Relaxed structures: I41md NbP(001) on Im-3m Li(100)

10 cells of NbP(001) on 9 of Li(100), with [130] along [001]; the film is strained by −1.2% and −1.2% in the plane and +1.2% along its normal. The learned potential PET-MAD placed the film on the substrate, for up to three pairs of terminations. DFT then relaxed up to 6 Å on each side of the interface, with the rest of the substrate held and the rest of the film rigid, and the same atoms of each slab alone.

The interface (63 Li, 50 Nb and 50 P atoms), relaxed in r2SCAN+rVV10:
163
Lattice="10.4216 0 0 0 10.4216 0 0 0 38.4" pbc="T T F"
Li 0.001 0.014 7.215
Li 3.475 0.014 7.215
Li 6.949 0.014 7.215
Li 0.001 3.488 7.215
Li 3.475 3.488 7.215
Li 6.949 3.488 7.215
Li 0.001 6.961 7.215
Li 3.475 6.961 7.215
Li 6.949 6.961 7.215
Li 1.738 1.748 9.065
Li 5.212 1.748 9.065
Li 8.686 1.748 9.065
Li 1.738 5.222 9.065
Li 5.212 5.222 9.065
Li 8.686 5.222 9.065
Li 1.738 8.696 9.065
Li 5.212 8.696 9.065
Li 8.686 8.696 9.065
Li 0 0.004 10.741
Li 3.474 0.004 10.741
Li 6.948 0.004 10.741
Li 0 3.478 10.741
Li 3.474 3.478 10.741
Li 6.948 3.478 10.741
Li 0 6.952 10.741
Li 3.474 6.952 10.741
Li 6.948 6.952 10.741
Li 1.737 1.737 12.427
Li 5.211 1.737 12.427
Li 8.685 1.737 12.427
Li 1.737 5.211 12.427
Li 5.211 5.211 12.427
Li 8.685 5.211 12.427
Li 1.737 8.685 12.427
Li 5.211 8.685 12.427
Li 8.685 8.685 12.427
Li 6.93 0.134 13.926
Li 3.37 3.229 13.942
Li 3.76 6.836 13.938
Li 6.994 7.15 13.882
Li 3.578 10.293 13.93
Li 0.06 0.042 13.951
Li 6.596 3.564 13.982
Li 0.564 3.583 15.128
Li 10.096 6.889 15.066
Li 8.23 2.376 15.72
Li 4.979 1.616 15.752
Li 2.506 8.116 15.813
Li 5.681 8.81 15.755
Li 8.81 9.696 15.848
Li 1.829 0.744 15.866
Li 4.055 4.845 15.875
Li 6.965 5.569 15.928
Li 1.699 5.713 17.049
Li 9.117 4.705 17.114
Li 6.915 0.52 17.207
Li 10.116 1.546 17.193
Li 2.788 2.704 17.153
Li 5.944 3.588 17.21
Li 4.859 6.838 17.194
Li 7.975 7.754 17.169
Li 0.605 8.906 17.186
Li 3.841 9.95 17.216
Nb 7.998 2.619 18.824
Nb 0.701 3.652 18.816
Nb 3.841 4.711 18.845
Nb 6.941 5.732 18.848
Nb 10.079 6.787 18.806
Nb 2.781 7.827 18.817
Nb 5.924 8.877 18.846
Nb 1.753 0.529 18.852
Nb 4.852 1.573 18.851
Nb 9.02 9.918 18.854
P 1.737 5.743 19.643
P 6.946 0.548 19.683
P 10.081 1.579 19.668
P 2.779 2.627 19.671
P 5.912 3.647 19.681
P 9.045 4.702 19.652
P 4.867 6.799 19.675
P 8 7.817 19.67
P 0.695 8.863 19.663
P 3.832 9.899 19.682
Nb 5.389 0.011 21.621
Nb 8.517 1.057 21.617
Nb 1.22 2.096 21.613
Nb 4.346 3.137 21.619
Nb 7.479 4.181 21.614
Nb 0.18 5.222 21.601
Nb 3.301 6.263 21.61
Nb 6.433 7.307 21.617
Nb 9.559 8.348 21.611
Nb 2.26 9.387 21.615
P 0.179 0.011 22.59
P 3.303 1.052 22.591
P 6.433 2.097 22.593
P 9.561 3.14 22.589
P 2.261 4.182 22.589
P 5.39 5.222 22.59
P 8.52 6.263 22.588
P 1.219 7.304 22.587
P 4.345 8.346 22.592
P 7.476 9.391 22.591
Nb 6.954 0.532 24.503
Nb 10.08 1.575 24.503
Nb 2.785 2.617 24.503
Nb 5.911 3.659 24.503
Nb 9.038 4.701 24.503
Nb 1.743 5.743 24.503
Nb 4.869 6.785 24.503
Nb 7.996 7.828 24.503
Nb 0.701 8.87 24.503
Nb 3.827 9.912 24.503
P 1.744 0.532 25.469
P 4.87 1.574 25.469
P 7.997 2.616 25.469
P 0.701 3.658 25.469
P 3.828 4.7 25.469
P 6.954 5.742 25.469
P 10.081 6.785 25.469
P 2.786 7.827 25.469
P 5.912 8.869 25.469
P 9.039 9.911 25.469
Nb 0.183 0.007 27.367
Nb 3.31 1.05 27.367
Nb 6.436 2.092 27.367
Nb 9.563 3.134 27.367
Nb 2.268 4.176 27.367
Nb 5.394 5.218 27.367
Nb 8.521 6.26 27.367
Nb 1.225 7.303 27.367
Nb 4.352 8.345 27.367
Nb 7.478 9.387 27.367
P 5.394 0.007 28.352
P 8.52 1.049 28.352
P 1.225 2.091 28.352
P 4.352 3.133 28.352
P 7.478 4.175 28.352
P 0.183 5.217 28.352
P 3.31 6.26 28.352
P 6.436 7.302 28.352
P 9.563 8.344 28.352
P 2.268 9.386 28.352
Nb 1.747 0.526 30.292
Nb 4.873 1.568 30.292
Nb 8 2.61 30.292
Nb 0.705 3.652 30.292
Nb 3.831 4.695 30.292
Nb 6.958 5.737 30.292
Nb 10.084 6.779 30.292
Nb 2.789 7.821 30.292
Nb 5.915 8.863 30.292
Nb 9.042 9.905 30.292
P 6.956 0.526 31.205
P 10.082 1.568 31.205
P 2.787 2.61 31.205
P 5.914 3.652 31.205
P 9.04 4.694 31.205
P 1.745 5.737 31.205
P 4.872 6.779 31.205
P 7.998 7.821 31.205
P 0.703 8.863 31.205
P 3.829 9.905 31.205

The strained slab of I41md NbP(001) alone (50 Nb and 50 P atoms), relaxed in r2SCAN+rVV10:
100
Lattice="10.4216 0 0 0 10.4216 0 0 0 25.6" pbc="T T F"
Nb 1.76 0.533 6.567
Nb 4.885 1.576 6.567
Nb 8.014 2.617 6.567
Nb 0.716 3.66 6.567
Nb 3.845 4.702 6.568
Nb 6.969 5.745 6.567
Nb 10.098 6.787 6.567
Nb 2.801 7.829 6.567
Nb 5.929 8.871 6.567
Nb 9.054 9.913 6.567
P 6.97 0.534 7.43
P 10.097 1.575 7.43
P 2.801 2.618 7.43
P 5.929 3.659 7.43
P 9.054 4.703 7.43
P 1.76 5.744 7.43
P 4.885 6.787 7.43
P 8.013 7.828 7.43
P 0.717 8.871 7.43
P 3.844 9.912 7.43
Nb 5.407 0.013 9.349
Nb 8.534 1.055 9.349
Nb 1.239 2.097 9.349
Nb 4.365 3.139 9.348
Nb 7.492 4.181 9.348
Nb 0.196 5.223 9.348
Nb 3.323 6.266 9.348
Nb 6.449 7.308 9.349
Nb 9.576 8.35 9.349
Nb 2.281 9.392 9.349
P 0.196 0.013 10.333
P 3.323 1.055 10.333
P 6.449 2.097 10.333
P 9.576 3.139 10.333
P 2.281 4.181 10.333
P 5.407 5.223 10.333
P 8.534 6.266 10.333
P 1.239 7.308 10.333
P 4.365 8.35 10.333
P 7.492 9.392 10.333
Nb 6.971 0.534 12.236
Nb 10.098 1.576 12.236
Nb 2.802 2.619 12.236
Nb 5.929 3.661 12.236
Nb 9.055 4.703 12.236
Nb 1.76 5.745 12.236
Nb 4.887 6.787 12.236
Nb 8.013 7.829 12.236
Nb 0.718 8.871 12.236
Nb 3.845 9.914 12.236
P 1.761 0.533 13.202
P 4.888 1.575 13.202
P 8.014 2.618 13.202
P 0.719 3.66 13.202
P 3.845 4.702 13.202
P 6.972 5.744 13.202
P 10.098 6.786 13.202
P 2.803 7.828 13.202
P 5.93 8.871 13.202
P 9.056 9.913 13.202
Nb 0.201 0.009 15.1
Nb 3.327 1.051 15.1
Nb 6.454 2.093 15.1
Nb 9.58 3.136 15.1
Nb 2.285 4.178 15.1
Nb 5.412 5.22 15.1
Nb 8.538 6.262 15.1
Nb 1.243 7.304 15.1
Nb 4.369 8.346 15.1
Nb 7.496 9.389 15.1
P 5.412 0.008 16.085
P 8.538 1.05 16.085
P 1.243 2.093 16.085
P 4.369 3.135 16.085
P 7.496 4.177 16.085
P 0.201 5.219 16.085
P 3.327 6.261 16.085
P 6.454 7.303 16.085
P 9.58 8.346 16.085
P 2.285 9.388 16.085
Nb 1.764 0.527 18.025
Nb 4.891 1.57 18.025
Nb 8.017 2.612 18.025
Nb 0.722 3.654 18.025
Nb 3.849 4.696 18.025
Nb 6.975 5.738 18.025
Nb 10.102 6.78 18.025
Nb 2.807 7.823 18.025
Nb 5.933 8.865 18.025
Nb 9.06 9.907 18.025
P 6.973 0.527 18.938
P 10.1 1.569 18.938
P 2.805 2.612 18.938
P 5.931 3.654 18.938
P 9.058 4.696 18.938
P 1.763 5.738 18.938
P 4.889 6.78 18.938
P 8.016 7.822 18.938
P 0.721 8.865 18.938
P 3.847 9.907 18.938
